Relaxed point defects in AgTeK (P4/nmm)

Each is one defect in a periodic cell, named by the atoms that it adds and removes. Nearby atoms may have rearranged, and its site needn't be the most stable one. Unless it was free, the lattice is the bulk crystal's, which may come from another functional.

One Te vacancy (Ag20K20Te19), relaxed in r2SCAN+rVV10:
59
Lattice="4.7605 9.521 -7.87 9.521 19.0421 0 4.7605 -14.2815 15.7401" pbc="T T T"
Te 14.264 26.224 -6.306
Te 9.534 16.659 -6.022
K 11.915 23.807 -5.252
K 4.743 7.105 -2.729
K 9.55 11.888 -2.681
K 14.274 21.427 -2.501
K 9.522 16.712 -2.395
Te 7.121 9.511 -1.742
Te 7.144 14.265 -1.728
Te 11.894 19.045 -1.61
Ag 4.76 4.879 0.007
Ag 7.008 7.172 -0.001
Ag 4.747 9.336 -0.01
Ag 9.459 9.612 -0.008
Ag 7.3 11.888 -0.011
Ag 11.815 11.944 0.018
Ag 9.525 14.174 0.013
Ag 11.989 16.618 0.018
Ag 14.346 18.95 -0.008
Ag 2.35 2.389 0.08
Te 4.768 2.375 1.63
Te 9.515 7.146 1.63
Te 9.525 11.891 1.805
Te 14.279 16.671 1.805
K 2.337 0.007 2.506
K 11.947 9.513 2.506
K 7.15 -0.014 2.643
K 7.142 4.76 2.614
K 7.134 9.534 2.643
K 11.902 14.281 2.612
K 14.301 11.937 5.141
K 9.495 7.154 5.189
K 4.77 -2.386 5.369
K 9.523 2.33 5.476
Te 11.9 4.776 6.142
Te 11.923 9.53 6.128
Te 2.381 -4.761 6.215
Te 7.142 4.76 6.169
Te 16.684 14.277 6.245
Te 7.151 -0.003 6.26
Ag 4.763 -4.88 7.877
Ag 9.525 -3.847 7.934
Ag 9.519 -0.914 7.934
Ag 12.038 2.424 7.88
Ag 9.519 4.867 7.883
Ag 11.745 7.154 7.859
Ag 14.297 9.705 7.86
Ag 12.036 11.87 7.869
Ag 16.527 11.857 7.88
Ag 7.173 -2.39 7.95
Te 9.541 2.339 9.434
Te 14.283 7.141 9.384
Te 4.75 -7.139 9.718
K 7.176 -4.75 10.404
K 11.869 -0.011 10.404
K 11.889 4.756 10.489
K 14.283 7.141 12.909
K 9.522 -2.381 13.344
Te 7.12 -9.517 14.115
